Relaxed surfaces of HfZrN (Pmn21)

Miller indices refer to the conventional cell with roughly a = 3.2 Å, b = 5.6 Å, c = 5.3 Å. A slab's termination, or an adsorbate's site, needn't be the most stable one. Unless it was free, the lattice is the bulk crystal's, which may come from another functional.

A (011) slab (8 Hf, 8 N and 8 Zr atoms), relaxed in r2SCAN with the first 10 atoms held:
24
Lattice="3.2635 0 0 0 7.6059 0 0 0 29.4965" pbc="T T F"
Zr 1.632 5.068 12.691
N 0 6.648 12.835
N 1.632 2.793 12.884
Hf 1.632 0.549 13.007
Hf 0 2.901 14.397
Zr 0 6.358 15.099
Zr 1.632 1.104 16.491
N 0 2.684 16.634
N 1.632 6.435 16.684
Hf 1.632 4.191 16.806
Zr 0 6.698 7.654
Zr 1.632 1.449 8.895
N 0 3.028 8.994
N 1.632 6.784 9.102
Hf 1.632 4.489 9.174
Hf 0 6.852 10.608
Zr 0 2.716 11.314
Hf 0 6.53 18.184
Zr 0 2.443 18.88
Zr 1.632 4.792 20.371
N 1.632 2.47 20.46
N 0 6.335 20.489
Hf 1.632 0.219 20.558
Hf 0 2.535 21.832

A (012) slab (10 Hf, 10 N and 10 Zr atoms), relaxed in r2SCAN with the first 10 atoms held:
30
Lattice="3.2635 0 0 0 12.1777 0 0 0 26.2816" pbc="T T F"
N 0 10.976 11.029
Hf 0 6.929 11.344
Hf 1.632 0.177 11.662
N 1.632 2.347 12.246
Zr 1.632 4.569 12.772
Zr 0 9.995 13.09
N 0 6.025 13.402
Hf 0 1.978 13.717
Hf 1.632 7.403 14.035
N 1.632 9.574 14.619
N 1.632 0.17 7.907
Zr 1.632 2.19 8.239
Zr 0 7.836 8.495
N 0 3.69 8.559
Hf 0 11.532 8.807
Hf 1.632 5.117 9.16
N 1.632 7.309 9.854
Zr 1.632 9.457 10.568
Zr 0 2.843 10.763
Zr 1.632 11.783 15.329
Zr 0 5.223 15.541
N 0 1.098 15.785
Hf 0 9.1 16.038
Hf 1.632 2.581 16.301
N 1.632 4.726 17.09
Zr 1.632 6.991 17.794
Zr 0 0.63 17.963
N 0 8.617 18.285
Hf 0 4.252 18.359
Hf 1.632 10.025 18.43

A (111) slab (10 Hf, 10 N and 10 Zr atoms), relaxed in r2SCAN with the first 12 atoms held:
30
Lattice="6.3874 0 0 -1.6674 5.9642 0 0 0 26.3603" pbc="T T F"
N 5.869 1.632 11.433
Hf 2.736 3.834 12.451
Zr -0.457 3.599 12.577
N 1.07 5.291 12.703
Hf 4.202 1.029 12.783
Zr 1.008 0.793 12.909
N 4.202 2.952 13.909
Hf 1.069 5.154 14.927
Zr 4.263 4.918 15.053
N 1.07 0.646 15.179
Hf 2.535 2.349 15.259
Zr 5.728 2.113 15.384
Hf 6.053 1.15 7.631
N 4.436 2.602 7.607
Zr 2.878 0.995 7.708
Hf -0.578 4.291 7.945
Zr 2.74 4.106 7.996
N 1.153 0.303 8.96
Hf 4.415 2.505 9.998
Zr 1.22 2.275 10.078
N 2.716 3.983 10.223
Hf 4.21 5.651 10.305
Zr 1.014 5.45 10.414
N 2.551 4.308 16.4
Hf 1.007 0.526 17.425
Zr 4.233 0.327 17.494
Zr 4.116 3.459 17.749
Hf 0.921 3.622 17.677
N 5.785 2.039 17.784
N 0.841 5.505 18.4

A (110) slab (10 Hf, 10 N and 10 Zr atoms), relaxed in r2SCAN:
30
Lattice="5.2632 0 0 0 6.3874 0 0 0 28.0002" pbc="T T F"
Hf 3.705 0.032 7.783
Zr 4.215 3.261 7.764
N 0.024 1.292 8.335
N 2.629 4.575 8.342
Zr 1.614 2.618 9.181
Hf 1.017 5.812 9.202
Zr 4.182 1.426 10.393
Hf 3.698 4.604 10.398
N 2.621 2.792 11.219
N 0.012 5.917 11.178
Zr 1.533 0.948 12.023
Hf 1.082 4.148 12.026
Hf 3.719 2.833 13.163
Zr 4.154 6.031 13.169
N 2.637 1.074 14.019
N 0.005 4.198 13.981
Hf 1.088 2.438 14.837
Zr 1.522 5.628 14.831
Hf 3.713 1.123 15.974
Zr 4.164 4.323 15.977
N 5.253 2.48 16.781
N 2.644 5.742 16.823
Hf 1.066 0.668 17.602
Zr 1.55 3.845 17.608
Zr 4.245 2.653 18.819
Hf 3.649 5.847 18.798
N 5.261 0.697 19.659
N 2.655 3.98 19.665
Zr 1.583 2.01 20.236
Hf 1.073 5.239 20.217

A (021) slab (10 Hf, 10 N and 10 Zr atoms), relaxed in r2SCAN with the first 9 atoms held:
30
Lattice="3.2635 0 0 0 11.8724 0 0 0 26.2597" pbc="T T F"
Hf 0 3.547 11.333
Zr 1.632 9.72 11.457
N 1.632 7.627 12.368
Hf 1.632 5.54 13.202
Zr 0 11.714 13.325
N 0 4.057 13.522
Hf 0 8.213 13.767
Zr 1.632 2.514 13.891
N 1.632 0.421 14.802
N 1.632 10.063 8.155
N 0 6.696 8.526
Hf 1.632 8.058 8.497
Zr 0 2.372 8.572
Hf 0 11.053 8.833
Zr 1.632 5.076 9
N 1.632 2.991 9.894
Hf 1.632 0.948 10.856
Zr 0 6.989 10.929
N 0 11.278 11.025
Hf 1.632 10.221 15.698
Zr 0 4.463 15.769
N 0 8.729 15.949
Hf 0 1.042 16.188
Zr 1.632 7.155 16.302
N 1.632 5.048 17.273
Hf 1.632 2.921 18.11
Zr 0 8.993 18.164
N 0 1.376 18.501
Hf 0 5.624 18.534
Zr 1.632 11.778 18.609

A (101) slab (10 Hf, 10 N and 10 Zr atoms), relaxed in r2SCAN with the first 10 atoms held:
30
Lattice="5.4908 0 0 0 6.1929 0 0 0 27.6222" pbc="T T F"
Zr 2.378 1.869 11.801
Zr 3.113 4.965 11.801
Hf 5.123 2.956 13.047
Hf 0.368 6.052 13.047
N 1.337 1.711 13.819
N 4.154 4.808 13.819
Zr 3.113 0.492 14.575
Zr 2.378 3.589 14.575
Hf 0.368 1.579 15.821
Hf 5.123 4.676 15.821
Hf 0.346 2.511 7.748
Hf 5.145 5.607 7.748
N 4.142 1.285 8.243
N 1.349 4.382 8.243
Zr 2.314 0.155 8.982
Zr 3.176 3.252 8.982
Hf 5.119 1.173 10.332
Hf 0.371 4.27 10.332
N 4.127 3.078 11.048
N 1.364 6.174 11.048
N 4.173 0.343 16.598
N 1.318 3.439 16.598
Zr 3.104 2.262 17.316
Zr 2.387 5.359 17.316
Hf 5.074 0.186 18.625
Hf 0.416 3.282 18.625
N 4.176 2.117 19.393
N 1.315 5.214 19.393
Zr 2.403 0.916 19.918
Zr 3.088 4.013 19.918

A (121) slab (12 Hf, 12 N and 12 Zr atoms), relaxed in r2SCAN with the first 12 atoms held:
36
Lattice="6.1929 0 0 -2.7533 7.8051 0 0 0 26.1548" pbc="T T F"
Zr -0.149 3.103 11.402
Zr 2.947 3.62 11.924
N 0.009 0.937 12.082
N -1.368 4.89 12.133
Hf 0.484 6.12 12.278
Hf 3.58 6.637 12.801
Zr 4.324 1.132 13.354
Zr 1.228 1.649 13.875
N 1.728 6.771 14.033
N 3.105 2.918 14.084
Hf -1.236 4.149 14.23
Hf 1.86 4.666 14.752
Zr 3.199 6.839 7.601
Zr 0.242 7.689 8.103
N 4.854 1.028 8.173
N 3.321 4.871 8.309
Hf 0.518 2.047 8.494
Hf 3.628 2.821 8.912
Zr 1.562 5.088 9.507
Zr -1.53 5.612 9.969
N 1.763 2.904 10.096
N 0.332 6.878 10.158
Hf 4.989 0.287 10.366
Hf 1.901 0.819 10.888
Zr -0.182 6.945 15.275
Zr 2.914 7.464 15.789
N -0.029 4.814 16.031
N 1.414 0.934 16.066
Hf 3.248 2.175 16.163
Hf 0.14 2.684 16.623
Zr 4.271 4.938 17.273
Zr 1.198 5.688 17.694
N 4.596 2.828 17.833
Hf 1.474 0.088 18.039
N 3.083 6.806 18.043
Hf 4.717 0.919 18.526

A (130) slab (14 Hf, 14 N and 14 Zr atoms), relaxed in r2SCAN:
42
Lattice="5.2632 0 0 0 11.2252 0 0 0 24.7358" pbc="T T F"
Hf 1.094 4.499 7.598
Zr 4.084 7.956 7.614
Zr 1.522 10.135 7.583
Hf 3.805 2.338 7.657
N 2.67 0.639 7.813
N 5.221 6.198 7.76
N 5.216 3.459 9.02
Zr 1.378 7.252 9.137
N 2.682 9.11 9.065
Hf 1.224 1.624 9.157
Zr 3.843 5.288 9.166
Hf 4.034 10.894 9.178
N 0.067 0.619 10.742
Zr 4.025 2.515 10.792
Zr 1.329 4.376 10.785
N 2.572 6.268 10.788
Hf 3.844 8.126 10.777
Hf 1.273 9.974 10.776
Hf 1.204 7.156 12.346
N 0.001 9.031 12.339
Zr 1.399 1.55 12.354
N 2.632 3.457 12.397
Hf 3.835 5.332 12.39
Zr 4.03 10.938 12.381
N 5.203 6.219 13.948
Zr 1.393 9.973 13.944
N 2.698 0.644 13.994
Hf 3.904 2.513 13.959
Hf 1.213 4.362 13.959
Zr 3.961 8.112 13.951
Hf 1.402 1.594 15.558
Zr 4.009 5.236 15.599
Zr 1.211 7.199 15.57
Hf 3.855 10.864 15.579
N 0.051 3.378 15.671
N 2.584 9.029 15.716
N 0.038 0.624 16.922
N 2.589 6.289 16.976
Zr 1.453 4.532 17.122
Hf 3.725 7.988 17.137
Hf 1.173 10.15 17.079
Zr 4.154 2.353 17.152

A (120) slab (12 Hf, 12 N and 12 Zr atoms), relaxed in r2SCAN:
36
Lattice="5.2632 0 0 0 8.5294 0 0 0 27.1168" pbc="T T F"
Zr 4.037 7.53 7.659
N 0.049 5.891 7.933
Hf 1.141 4.153 8.125
Hf 3.801 2.093 8.631
N 2.719 0.295 8.811
Zr 1.419 7.051 9.212
Zr 3.917 5.215 9.558
N 5.26 3.334 9.721
Hf 1.219 1.481 10.124
Hf 3.877 8.246 10.675
N 2.618 6.401 10.998
Zr 1.368 4.511 11.255
Zr 4.069 2.74 11.654
N 0.059 0.856 11.943
Hf 1.228 7.536 12.326
Hf 3.842 5.769 12.725
N 2.64 3.919 13.021
Zr 1.461 2.013 13.298
Zr 4.093 0.273 13.819
N 0.009 6.897 14.096
Hf 1.21 5.046 14.392
Hf 3.86 3.279 14.79
N 2.69 1.43 15.174
Zr 1.438 8.075 15.462
Zr 4 6.304 15.861
N 5.249 4.414 16.119
Hf 1.245 2.57 16.442
Hf 3.851 0.805 16.993
N 2.628 7.481 17.396
Zr 1.286 5.601 17.559
Zr 4.05 3.764 17.905
N 0.088 1.991 18.306
Hf 1.17 0.193 18.486
Hf 3.773 6.663 18.992
N 2.681 4.924 19.183
Zr 1.406 3.285 19.457

A (102) slab (12 Hf, 12 N and 12 Zr atoms), relaxed in r2SCAN with the first 14 atoms held:
36
Lattice="5.4908 0 0 0 8.3847 0 0 0 26.4752" pbc="T T F"
Zr 2.378 4.556 10.781
Hf 5.123 5.994 11.597
N 4.154 7.997 11.713
Zr 3.113 1.634 11.805
Hf 0.368 3.072 12.621
N 1.337 5.075 12.737
Zr 2.378 7.096 12.83
Hf 5.123 0.15 13.646
N 4.154 2.153 13.762
Zr 3.113 4.174 13.854
Hf 0.368 5.612 14.67
N 1.337 7.615 14.786
Zr 2.378 1.252 14.878
Hf 5.123 2.69 15.694
Hf 5.125 1.017 7.717
N 4.005 2.814 7.791
Zr 3.243 4.803 7.765
N 1.323 8.354 8.596
Hf 0.446 6.431 8.662
Zr 2.323 1.952 8.846
Hf 5.154 3.397 9.594
N 4.183 5.418 9.597
Zr 3.176 7.483 9.652
Hf 0.351 0.523 10.623
N 1.357 2.538 10.752
N 4.163 4.692 15.742
Zr 3.078 6.719 15.872
Hf 0.414 8.146 16.825
N 1.371 1.802 16.895
Zr 2.422 3.839 16.897
Hf 5.078 5.288 17.62
Zr 3.188 0.798 17.873
N 4.141 7.236 17.891
Hf 0.445 2.452 18.658
N 1.193 4.413 18.715
Zr 2.39 6.202 18.821
